Relaxed point defects in MgAl2B28 (P1)

Each is one defect in a periodic cell, named by the atoms that it adds and removes. Nearby atoms may have rearranged, and its site needn't be the most stable one. Unless it was free, the lattice is the bulk crystal's, which may come from another functional.

Al in place of one B atom (Al13B167Mg6, charge +3, atomic moments summing to 0.6 μB), loosely relaxed in r2SCAN:
186
Lattice="-4.791 3.2463 -10.1653 4.977 -3.421 -10.1658 -11.7068 -6.6665 0.0016" pbc="T T T"
B -1.657 -1.472 -19.711
B -3.095 -2.467 -19.394
B -5.906 -3.932 -18.482
B -7.337 -5.002 -18.15
B -5.592 -2.189 -18.055
B -1.224 -0.996 -18.057
B -3.841 -2.073 -17.81
Mg -9.212 -6.388 -17.456
B -11.896 -6.333 -17.484
B -2.009 0.396 -17.258
B -4.686 -3.51 -17.227
B 0.338 -1.342 -17.196
B -8.795 -4.001 -17.13
B -2.633 -1.229 -16.9
B -1.184 -2.273 -16.822
Al -6.821 -3.943 -16.4
B -11.157 -6.846 -15.867
B -12.608 -5.778 -15.937
B -5.429 -5.785 -15.945
B -6.928 -6.736 -15.555
B -4.948 -4.083 -15.6
B -2.445 -0.069 -15.579
B -9.076 -4.554 -15.489
B -7.201 -1.8 -15.495
B -0.047 -1.789 -15.487
B -1.895 -1.736 -15.274
B -9.933 -6.027 -14.927
B -0.876 -0.391 -14.79
B -8.171 -5.888 -14.684
B -10.663 -4.373 -14.652
B -3.48 -4.344 -14.705
B -3.67 0.796 -14.691
B -6.426 -3.066 -14.589
B 0.746 -3.045 -14.596
B -7.832 -4.137 -14.268
B -0.682 -4.111 -14.273
B -9.362 -3.177 -14.267
B -2.221 -3.171 -14.289
Al -12.762 -4.948 -13.811
Al -5.463 -4.664 -13.668
B -3.516 -5.607 -13.386
B -4.654 0.16 -13.361
Al -6.962 -7.37 -13.261
B -9.116 -6.525 -13.34
B -10.603 -5.632 -13.328
Al -2.576 -0.754 -13.309
B -4.95 -6.632 -13.046
B -7.847 -5.323 -12.973
B -10.338 -3.832 -12.952
B -3.216 -3.848 -12.981
B -6.011 -2.602 -12.951
B 1.188 -2.582 -12.975
B -3.409 1.359 -12.948
B -8.574 -3.684 -12.696
B -1.45 -3.668 -12.722
B -9.376 -7.995 -12.387
B -4.921 -1.322 -12.408
B -6.767 -1.194 -12.156
B -6.371 -5.666 -12.054
B -9.4 -5.154 -12.143
B -2.311 -5.158 -12.149
B -11.57 -2.994 -12.135
B -4.441 -3.01 -12.126
B 2.736 -3.012 -12.117
B 0.582 -1.21 -12.122
B -4.962 1.509 -12.141
B -2.013 1.011 -12.038
B -7.353 -2.84 -11.769
B -0.21 -2.792 -11.812
B -13.093 -3.899 -11.731
B -5.947 -3.938 -11.683
B 1.209 -3.912 -11.704
Al -11.7 -5.804 -11.377
B -3.007 -7.395 -10.891
B -5.614 -0.72 -10.892
B -8.701 -8.514 -10.771
B -10.089 -7.404 -10.842
B -11.344 -1.819 -10.803
B -4.197 -1.824 -10.796
B -4.521 -8.334 -10.468
B -9.695 -5.69 -10.522
B -2.593 -5.701 -10.544
B -7.134 -1.653 -10.462
B 0.028 -1.646 -10.458
B -5.208 0.977 -10.525
B -6.654 -6.183 -10.432
B -11.962 -3.453 -10.447
B -4.8 -3.47 -10.423
B 2.359 -3.46 -10.426
B -9.29 0.509 -10.437
B -2.149 0.484 -10.395
B -13.777 -3.36 -10.163
B -6.615 -3.354 -10.154
Mg -2.232 -3.443 -10.188
Mg -9.257 -3.289 -10.165
B 0.531 -3.343 -10.168
B -7.5 -7.635 -9.851
B -2.979 -0.968 -9.86
B -10.134 -0.941 -9.872
B -5.75 -7.493 -9.607
B -8.23 -5.974 -9.591
B -1.115 -5.956 -9.611
B -11.171 -4.725 -9.559
B -12.73 -2.045 -9.639
B -5.567 -2.046 -9.639
B 1.592 -2.034 -9.62
B -8.374 -0.8 -9.617
B -1.216 -0.83 -9.599
B -3.731 0.72 -9.595
B -4.024 -4.728 -9.546
B -12.613 -5.756 -9.196
B -5.44 -5.734 -9.218
B -14.124 -4.806 -9.228
B -6.955 -4.814 -9.232
B 0.171 -4.804 -9.247
Al -3.402 -6.542 -8.886
Al -6.087 0.077 -8.926
Al -10.433 -6.484 -8.757
B -6.74 -8.137 -8.25
B -8.254 -7.196 -8.297
B -9.367 -1.455 -8.268
B -2.208 -1.474 -8.256
B -3.723 -0.515 -8.313
B -5.153 -1.568 -7.985
B 2.001 -1.586 -7.974
B -5.477 -6.969 -7.889
B -7.94 -5.445 -7.886
B -10.749 -4.251 -7.893
B -3.595 -4.254 -7.896
B -8.103 -0.29 -7.897
B -0.921 -0.315 -7.896
B -3.401 1.232 -7.881
B -13.351 -5.322 -7.625
B -6.191 -5.329 -7.629
Mg -6.983 -2.988 -7.253
Mg 0.1 -3.012 -7.266
B -9.714 -2.912 -7.344
B -2.57 -2.915 -7.323
B -11.524 -2.85 -7.084
B -4.374 -2.849 -7.078
B -2.493 -0.095 -7.063
B -7.04 -6.765 -7.047
B -9.176 -4.595 -7.049
B -2.034 -4.591 -7.033
B -6.613 -0.558 -6.984
B 0.544 -0.585 -6.97
B -12.138 -4.478 -6.707
B -4.986 -4.477 -6.702
B -10.699 -5.528 -6.65
B -3.552 -5.523 -6.645
Al -9.198 -7.216 -6.209
Al -4.656 -0.548 -6.226
B -3.265 -2.359 -5.767
B -8.954 -3.421 -5.739
B -1.82 -3.415 -5.723
B -7.313 -7.315 -5.41
B -4.765 -3.31 -5.382
B -2.773 -0.638 -5.435
B -9.549 -5.062 -5.345
B -6.889 -1.101 -5.347
B 0.259 -1.104 -5.33
B -11.374 -4.983 -5.105
B -4.239 -4.984 -5.093
B -7.744 -2.572 -4.804
B -0.617 -2.565 -4.795
B -10.299 -3.654 -4.569
B -3.17 -3.645 -4.551
B -6.005 -2.441 -4.529
B -1.313 -0.905 -4.527
B -8.761 -6.346 -4.418
B -10.213 -7.377 -4.093
B -11.736 -6.407 -4.106
Al -3.338 -1.28 -3.543
B -6.987 -3.081 -3.197
B -1.367 -2.178 -3.21
Al -4.853 -3.909 -3.091
B -2.804 -3.202 -2.865
B -8.349 -5.876 -2.811
B -5.713 -1.883 -2.808
B -1.044 -0.425 -2.81
B -10.991 -6.923 -2.538
B -7.273 -4.565 -2.249
B -9.118 -4.458 -2.002
B -4.222 -2.212 -1.888
B -9.734 -6.09 -1.621
Mg 0 -0.01 -0.017

Al in place of one B atom (Al13B167Mg6, charge +1, atomic moments summing to 0.7 μB), loosely relaxed in r2SCAN:
186
Lattice="-4.791 3.2463 -10.1653 4.977 -3.421 -10.1658 -11.7068 -6.6665 0.0016" pbc="T T T"
B -1.65 -1.493 -19.723
B -3.082 -2.499 -19.389
B -5.911 -3.931 -18.474
B -7.346 -4.991 -18.145
B -5.584 -2.193 -18.051
B -1.213 -1.011 -18.089
B -3.827 -2.093 -17.807
Mg -9.239 -6.383 -17.514
B -11.896 -6.335 -17.536
B -1.997 0.387 -17.281
B -4.686 -3.517 -17.221
B 0.35 -1.339 -17.231
B -8.798 -3.991 -17.148
B -2.615 -1.239 -16.902
B -1.167 -2.273 -16.835
Al -6.828 -3.947 -16.392
B -12.598 -5.775 -15.998
B -11.152 -6.831 -15.921
B -5.439 -5.786 -15.942
B -6.941 -6.735 -15.554
B -4.954 -4.09 -15.596
B -2.434 -0.068 -15.602
B -9.078 -4.528 -15.508
B -7.197 -1.797 -15.503
B -0.035 -1.789 -15.528
B -1.876 -1.734 -15.28
B -9.948 -5.994 -14.971
B -0.852 -0.366 -14.867
B -8.196 -5.883 -14.692
B -10.662 -4.314 -14.698
B -3.472 -4.339 -14.709
B -3.645 0.769 -14.69
B -6.435 -3.069 -14.584
B 0.736 -3.05 -14.58
B -7.848 -4.136 -14.27
B -0.685 -4.125 -14.271
B -9.356 -3.154 -14.289
B -2.199 -3.158 -14.309
Al -12.812 -4.944 -13.833
Al -5.429 -4.625 -13.64
B -9.199 -6.525 -13.366
B -3.517 -5.606 -13.392
B -10.634 -5.506 -13.423
Al -6.976 -7.37 -13.28
B -4.631 0.123 -13.349
B -4.965 -6.623 -13.054
B -7.891 -5.339 -12.984
B -10.352 -3.787 -12.98
B -3.22 -3.84 -12.989
B -3.369 1.311 -12.981
B -6.03 -2.591 -12.944
B 1.159 -2.619 -12.936
Al -1.255 -0.659 -12.932
B -8.596 -3.68 -12.702
B -1.463 -3.683 -12.713
B -9.473 -7.997 -12.389
B -4.963 -1.292 -12.422
B -9.459 -5.154 -12.169
B -2.322 -5.165 -12.155
B -4.933 1.495 -12.153
B -6.403 -5.664 -12.069
B -11.587 -2.975 -12.131
B -4.457 -2.991 -12.133
B 2.717 -3.016 -12.111
B -6.785 -1.203 -12.145
B 0.454 -1.282 -12.03
B -1.962 1.092 -11.993
B -7.377 -2.843 -11.766
B 1.202 -3.955 -11.678
B -13.122 -3.896 -11.707
B -5.969 -3.93 -11.682
B -0.212 -2.877 -11.726
Al -11.664 -5.79 -11.407
B -3.02 -7.379 -10.887
B -5.642 -0.727 -10.886
B -8.735 -8.506 -10.781
B -10.149 -7.443 -10.823
B -11.359 -1.808 -10.794
B -4.221 -1.816 -10.813
B -4.535 -8.315 -10.467
B -9.725 -5.696 -10.529
B -2.59 -5.688 -10.541
B -7.161 -1.666 -10.457
B -5.206 0.968 -10.535
B -6.668 -6.173 -10.442
B -4.821 -3.465 -10.429
B 2.354 -3.487 -10.411
B -11.974 -3.439 -10.437
B 0.025 -1.734 -10.377
B -9.287 0.492 -10.428
B -2.149 0.497 -10.394
B -6.637 -3.353 -10.154
Mg -2.272 -3.405 -10.229
Mg -9.287 -3.283 -10.18
B 0.549 -3.396 -10.115
B -13.788 -3.34 -10.149
B -7.519 -7.625 -9.869
B -2.991 -0.963 -9.865
B -10.145 -0.942 -9.861
B -5.765 -7.475 -9.618
B -8.248 -5.969 -9.608
B -1.111 -5.953 -9.606
B -11.188 -4.719 -9.552
B 1.593 -2.069 -9.595
B -12.743 -2.028 -9.633
B -5.582 -2.046 -9.64
B -1.229 -0.852 -9.581
B -8.387 -0.822 -9.608
B -3.734 0.714 -9.595
B -4.033 -4.717 -9.55
B -12.621 -5.762 -9.193
B -5.451 -5.726 -9.225
B -14.127 -4.806 -9.22
B -6.97 -4.81 -9.242
B 0.199 -4.83 -9.224
Al -3.406 -6.527 -8.889
Al -6.04 0.097 -8.906
Al -10.475 -6.505 -8.767
B -6.756 -8.126 -8.277
B -8.273 -7.185 -8.308
B -9.378 -1.462 -8.261
B -3.729 -0.513 -8.309
B -2.224 -1.469 -8.248
B -5.156 -1.574 -7.981
B 2.004 -1.587 -7.978
B -5.492 -6.962 -7.9
B -7.955 -5.436 -7.899
B -10.759 -4.255 -7.889
B -3.594 -4.247 -7.9
B -8.098 -0.31 -7.892
B -0.935 -0.317 -7.887
B -3.399 1.229 -7.889
B -13.358 -5.326 -7.621
B -6.203 -5.322 -7.638
Mg -7.003 -2.972 -7.286
B -9.73 -2.915 -7.34
B -2.569 -2.91 -7.324
Mg 0.164 -3.046 -7.166
B -7.063 -6.752 -7.066
B -9.187 -4.594 -7.051
B -11.538 -2.849 -7.082
B -4.372 -2.847 -7.077
B -2.507 -0.091 -7.055
B -2.026 -4.585 -7.037
B -6.609 -0.573 -6.986
B 0.529 -0.586 -6.967
B -10.704 -5.532 -6.65
B -3.548 -5.516 -6.657
B -12.148 -4.479 -6.705
B -4.986 -4.473 -6.708
Al -9.235 -7.28 -6.179
Al -4.664 -0.552 -6.207
B -3.261 -2.359 -5.765
B -8.964 -3.422 -5.74
B -1.814 -3.409 -5.723
B -7.324 -7.297 -5.44
B -4.761 -3.312 -5.383
B -2.773 -0.643 -5.427
B -9.557 -5.064 -5.349
B -6.881 -1.108 -5.341
B 0.261 -1.114 -5.32
B -11.381 -4.984 -5.105
B -4.225 -4.976 -5.102
B -7.748 -2.577 -4.806
B -0.6 -2.571 -4.78
B -10.308 -3.653 -4.572
B -3.163 -3.642 -4.555
B -6.006 -2.454 -4.525
B -1.308 -0.905 -4.524
B -8.768 -6.332 -4.422
B -10.22 -7.386 -4.091
B -11.743 -6.404 -4.098
Al -3.301 -1.27 -3.518
B -6.993 -3.089 -3.198
B -1.343 -2.181 -3.211
Al -4.843 -3.908 -3.101
B -2.802 -3.208 -2.865
B -8.363 -5.871 -2.798
B -5.719 -1.892 -2.804
B -1.042 -0.421 -2.807
B -10.98 -6.939 -2.537
B -7.291 -4.557 -2.243
B -9.134 -4.446 -1.999
B -4.225 -2.235 -1.886
B -9.745 -6.075 -1.613
Mg -0.019 -0.025 -0.069

B in place of one Mg atom (Al12B169Mg5, charge -1), relaxed in r2SCAN:
186
Lattice="-4.791 3.2463 -10.1653 4.977 -3.421 -10.1658 -11.7068 -6.6665 0.0016" pbc="T T T"
B -1.625 -1.466 -19.683
B -3.076 -2.499 -19.38
B -5.899 -3.921 -18.457
B -7.326 -4.986 -18.132
B -1.197 -0.972 -18.059
B -5.567 -2.179 -18.043
Mg -9.38 -6.301 -17.82
B -3.81 -2.071 -17.791
B -11.892 -6.307 -17.479
B -4.676 -3.501 -17.208
B 0.358 -1.318 -17.216
B -1.986 0.414 -17.225
B -8.779 -3.981 -17.132
B -2.596 -1.217 -16.867
B -1.157 -2.259 -16.827
Al -6.841 -4.016 -16.344
B -11.13 -6.823 -15.883
B -12.584 -5.775 -15.914
B -5.429 -5.781 -15.914
B -4.939 -4.066 -15.579
B -6.93 -6.732 -15.525
B -9.051 -4.537 -15.491
B -7.181 -1.797 -15.494
B -0.02 -1.788 -15.51
B -2.378 -0.063 -15.526
B -1.839 -1.737 -15.261
B -9.914 -5.995 -14.954
B -8.172 -5.881 -14.671
B -10.62 -4.34 -14.679
B -3.467 -4.333 -14.684
B -0.782 -0.395 -14.717
B -3.626 0.783 -14.653
B -6.409 -3.057 -14.574
B 0.762 -3.05 -14.586
B -0.67 -4.129 -14.266
B -9.346 -3.17 -14.258
B -2.186 -3.168 -14.285
B -7.827 -4.132 -14.247
Al -12.623 -4.672 -13.657
Al -5.493 -4.689 -13.669
B -10.666 -5.597 -13.371
B -3.518 -5.595 -13.367
B -9.166 -6.515 -13.341
B -4.622 0.122 -13.341
Al -6.993 -7.407 -13.163
Al -2.411 -0.718 -13.184
B -4.951 -6.618 -13.02
B -7.88 -5.333 -12.959
B -10.35 -3.842 -12.956
B -3.199 -3.835 -12.965
B -0.392 0.039 -13.032
B -3.313 1.355 -12.954
B -6.006 -2.602 -12.929
B 1.175 -2.626 -12.939
B -8.591 -3.704 -12.683
B -1.436 -3.69 -12.705
B -9.423 -7.975 -12.378
B -4.943 -1.309 -12.379
B -4.897 1.486 -12.167
B -9.461 -5.171 -12.135
B -2.303 -5.16 -12.138
B -11.572 -2.996 -12.106
B -4.438 -2.998 -12.107
B -6.783 -1.21 -12.129
B 0.399 -1.204 -12.139
B -6.382 -5.65 -12.031
B 2.737 -3.012 -12.048
B -1.822 1.027 -12.033
B -7.368 -2.848 -11.752
B -0.213 -2.83 -11.772
B -13.089 -3.916 -11.673
B -5.947 -3.934 -11.672
B 1.181 -3.949 -11.692
B -10.179 -7.378 -10.869
B -2.999 -7.382 -10.874
B -5.651 -0.734 -10.869
B -11.335 -1.811 -10.783
B -4.211 -1.809 -10.784
B -8.736 -8.436 -10.747
B -9.737 -5.691 -10.519
B -2.569 -5.682 -10.52
B -5.177 0.973 -10.498
B -4.521 -8.323 -10.443
B -6.658 -6.168 -10.405
B -11.943 -3.454 -10.411
B -4.8 -3.463 -10.412
B 2.331 -3.434 -10.409
B -7.152 -1.668 -10.439
B 0.02 -1.671 -10.446
B -9.271 0.49 -10.415
B -2.097 0.51 -10.422
Mg -9.371 -3.419 -10.212
Mg -2.232 -3.38 -10.239
B 0.529 -3.366 -10.151
B -6.622 -3.353 -10.137
B -13.763 -3.345 -10.145
B -2.976 -0.931 -9.865
B -7.511 -7.618 -9.842
B -10.129 -0.946 -9.844
B -5.753 -7.48 -9.59
B -8.247 -5.952 -9.586
B -1.093 -5.949 -9.592
B -12.707 -2.033 -9.63
B -5.571 -2.043 -9.624
B 1.596 -2.023 -9.616
B -8.375 -0.822 -9.591
B -1.212 -0.817 -9.603
B -3.695 0.737 -9.6
B -11.168 -4.71 -9.53
B -4.006 -4.707 -9.527
B -12.589 -5.73 -9.2
B -5.439 -5.723 -9.199
B -14.094 -4.801 -9.229
B -6.953 -4.803 -9.213
B 0.211 -4.813 -9.227
Al -3.425 -6.556 -8.897
Al -6.048 0.061 -8.867
Al -10.531 -6.503 -8.843
B -8.257 -7.167 -8.287
B -2.204 -1.454 -8.254
B -3.715 -0.499 -8.311
B -6.75 -8.117 -8.246
B -9.366 -1.456 -8.241
B -5.143 -1.579 -7.964
B 2.004 -1.565 -7.959
B -5.48 -6.95 -7.873
B -7.935 -5.419 -7.867
B -10.738 -4.243 -7.879
B -3.577 -4.239 -7.883
B -8.087 -0.297 -7.879
B -0.924 -0.295 -7.89
B -3.387 1.249 -7.893
B -13.338 -5.315 -7.62
B -6.186 -5.311 -7.611
Mg -7.033 -3 -7.277
Mg 0.137 -2.971 -7.269
B -9.717 -2.905 -7.309
B -2.557 -2.899 -7.313
B -11.526 -2.845 -7.053
B -4.358 -2.842 -7.057
B -2.492 -0.078 -7.057
B -7.04 -6.747 -7.039
B -9.17 -4.575 -7.024
B -2.011 -4.576 -7.028
B -6.602 -0.57 -6.962
B 0.545 -0.57 -6.958
B -12.136 -4.469 -6.685
B -4.967 -4.47 -6.69
B -10.686 -5.513 -6.638
B -3.524 -5.517 -6.646
Al -9.191 -7.207 -6.191
Al -4.627 -0.498 -6.231
B -3.249 -2.354 -5.752
B -8.959 -3.413 -5.707
B -1.801 -3.407 -5.712
B -7.302 -7.312 -5.407
B -4.751 -3.313 -5.368
B -2.755 -0.631 -5.418
B -9.549 -5.043 -5.325
B -6.875 -1.113 -5.328
B 0.273 -1.104 -5.31
B -11.365 -4.982 -5.08
B -4.21 -4.979 -5.086
B -7.744 -2.57 -4.784
B -0.578 -2.569 -4.791
B -10.316 -3.64 -4.537
B -3.157 -3.645 -4.542
B -6 -2.46 -4.515
B -1.314 -0.919 -4.477
B -8.77 -6.304 -4.402
B -10.2 -7.373 -4.098
B -11.71 -6.379 -4.056
Al -3.391 -1.32 -3.575
B -6.989 -3.088 -3.186
B -1.362 -2.203 -3.226
Al -4.864 -3.97 -3.072
B -2.797 -3.214 -2.853
B -8.36 -5.844 -2.76
B -5.708 -1.904 -2.8
B -0.984 -0.443 -2.748
B -10.906 -6.931 -2.508
B -7.265 -4.561 -2.225
B -9.123 -4.44 -1.967
B -4.212 -2.247 -1.876
B -9.718 -6.084 -1.581
B -1.252 -0.9 -0.953

B in place of one Al atom (Al11B169Mg6, charge +2), loosely relaxed in r2SCAN:
186
Lattice="-4.791 3.2463 -10.1653 4.977 -3.421 -10.1658 -11.7068 -6.6665 0.0016" pbc="T T T"
B -1.645 -1.478 -19.698
B -3.074 -2.486 -19.376
B -5.913 -3.947 -18.454
B -7.378 -4.922 -18.131
B -5.59 -2.2 -18.05
B -1.213 -1.005 -18.05
B -3.826 -2.079 -17.787
B -11.893 -6.336 -17.474
Mg -9.2 -6.319 -17.524
B -8.737 -3.996 -17.199
B -4.67 -3.514 -17.226
B 0.351 -1.343 -17.189
B -1.994 0.397 -17.228
B -2.608 -1.229 -16.856
B -1.168 -2.274 -16.803
Al -6.818 -3.892 -16.436
B -11.136 -6.834 -15.877
B -12.587 -5.778 -15.914
B -5.434 -5.767 -15.916
B -4.95 -4.066 -15.578
B -6.93 -6.725 -15.531
B -9.06 -4.526 -15.479
B -7.196 -1.793 -15.496
B -0.026 -1.797 -15.487
B -2.383 -0.062 -15.533
B -1.85 -1.731 -15.248
B -9.926 -5.987 -14.946
B -8.178 -5.87 -14.669
B -10.627 -4.326 -14.681
B -3.474 -4.331 -14.688
B -0.784 -0.398 -14.704
B -3.631 0.797 -14.677
B -6.406 -3.067 -14.586
B 0.745 -3.064 -14.572
B -7.828 -4.121 -14.262
B -9.355 -3.161 -14.256
B -2.196 -3.167 -14.257
B -0.672 -4.128 -14.25
Al -12.64 -4.679 -13.665
Al -5.475 -4.661 -13.67
B -10.682 -5.597 -13.352
B -3.523 -5.601 -13.365
Al -7.043 -7.363 -13.275
B -9.176 -6.51 -13.344
Al -2.471 -0.679 -13.25
B -4.62 0.154 -13.35
B -4.977 -6.617 -13.017
B -10.367 -3.833 -12.95
B -3.209 -3.846 -12.961
B -0.418 0.048 -13.014
B -3.341 1.345 -12.956
B -7.89 -5.324 -12.948
B -6 -2.596 -12.949
B 1.153 -2.599 -12.937
B -8.598 -3.68 -12.685
B -1.441 -3.687 -12.683
B -9.456 -7.988 -12.388
B -4.904 -1.322 -12.39
B -6.382 -5.662 -12.053
B -2.313 -5.157 -12.142
B -9.46 -5.145 -12.137
B -11.595 -2.99 -12.095
B -4.433 -3.009 -12.116
B 2.721 -3.014 -12.111
B -6.758 -1.2 -12.137
B 0.401 -1.194 -12.138
B -4.92 1.497 -12.137
B -1.841 1.017 -12.039
B -7.356 -2.84 -11.759
B -0.199 -2.838 -11.757
B -13.112 -3.933 -11.666
B -5.943 -3.937 -11.679
B 1.207 -3.937 -11.671
B -10.154 -7.391 -10.867
B -5.613 -0.722 -10.873
B -8.737 -8.496 -10.784
B -3.024 -7.425 -10.828
B -4.185 -1.823 -10.783
B -11.359 -1.817 -10.747
B -9.763 -5.684 -10.506
B -2.567 -5.671 -10.481
B -5.192 0.968 -10.522
B -4.512 -8.318 -10.431
B -6.693 -6.172 -10.42
B -11.966 -3.455 -10.402
B -4.793 -3.457 -10.428
B 2.361 -3.473 -10.413
B -7.131 -1.66 -10.448
B 0.03 -1.654 -10.446
B -9.277 0.49 -10.408
B -2.12 0.498 -10.414
Mg -9.353 -3.383 -10.178
Mg -2.112 -3.323 -10.154
B -13.777 -3.352 -10.126
B -6.606 -3.356 -10.149
B 0.543 -3.353 -10.143
B -4.022 -6.301 -9.991
B -7.513 -7.622 -9.859
B -10.134 -0.95 -9.84
B -2.969 -0.945 -9.848
B -5.747 -7.474 -9.582
B -8.248 -5.957 -9.593
B -1.102 -5.968 -9.584
B -11.162 -4.738 -9.557
B -12.724 -2.067 -9.563
B -5.562 -2.045 -9.622
B 1.599 -2.05 -9.625
B -8.365 -0.817 -9.595
B -1.208 -0.809 -9.595
B -3.709 0.712 -9.589
B -3.973 -4.713 -9.515
B -5.442 -5.775 -9.177
B -12.6 -5.724 -9.202
B -14.122 -4.811 -9.213
B -6.944 -4.813 -9.234
B 0.197 -4.816 -9.225
Al -10.618 -6.595 -8.896
Al -6.026 0.111 -8.882
B -8.265 -7.181 -8.301
B -3.718 -0.511 -8.295
B -6.742 -8.134 -8.238
B -9.359 -1.457 -8.245
B -2.205 -1.46 -8.248
B -5.145 -1.576 -7.968
B 2.016 -1.573 -7.97
B -7.926 -5.432 -7.88
B -3.582 -4.261 -7.876
B -10.735 -4.228 -7.878
B -8.082 -0.299 -7.882
B -0.934 -0.3 -7.878
B -3.395 1.232 -7.871
B -5.456 -7.001 -7.839
B -13.348 -5.318 -7.618
B -6.167 -5.337 -7.609
Mg -7.012 -2.965 -7.274
Mg 0.152 -3.005 -7.253
B -9.707 -2.903 -7.311
B -2.56 -2.914 -7.318
B -4.361 -2.855 -7.065
B -11.515 -2.845 -7.063
B -7.037 -6.762 -7.049
B -9.165 -4.584 -7.033
B -2.029 -4.603 -7.04
B -6.6 -0.569 -6.963
B 0.557 -0.566 -6.968
B -2.493 -0.085 -7.043
B -10.687 -5.522 -6.652
B -12.135 -4.465 -6.697
B -4.965 -4.484 -6.694
B -3.541 -5.549 -6.648
Al -9.195 -7.222 -6.203
Al -4.638 -0.538 -6.21
B -3.25 -2.358 -5.757
B -8.954 -3.411 -5.715
B -1.8 -3.419 -5.725
B -7.314 -7.312 -5.412
B -4.749 -3.312 -5.369
B -2.758 -0.655 -5.415
B -9.55 -5.038 -5.332
B -6.88 -1.109 -5.32
B 0.278 -1.108 -5.328
B -11.38 -4.98 -5.094
B -4.213 -4.98 -5.089
B -7.746 -2.572 -4.777
B -0.586 -2.576 -4.787
B -10.312 -3.654 -4.545
B -3.147 -3.645 -4.548
B -6.001 -2.454 -4.504
B -1.29 -0.918 -4.521
B -8.776 -6.307 -4.41
B -10.198 -7.37 -4.087
B -11.724 -6.415 -4.097
Al -3.284 -1.244 -3.491
B -6.993 -3.089 -3.168
B -1.335 -2.189 -3.205
Al -4.814 -3.926 -3.103
B -2.782 -3.204 -2.858
B -8.371 -5.85 -2.766
B -5.709 -1.906 -2.783
B -1.028 -0.432 -2.798
B -10.973 -6.936 -2.523
B -7.297 -4.551 -2.211
B -9.132 -4.46 -1.993
B -4.209 -2.239 -1.877
B -9.74 -6.079 -1.589
Mg -0.036 -0.019 -0.033
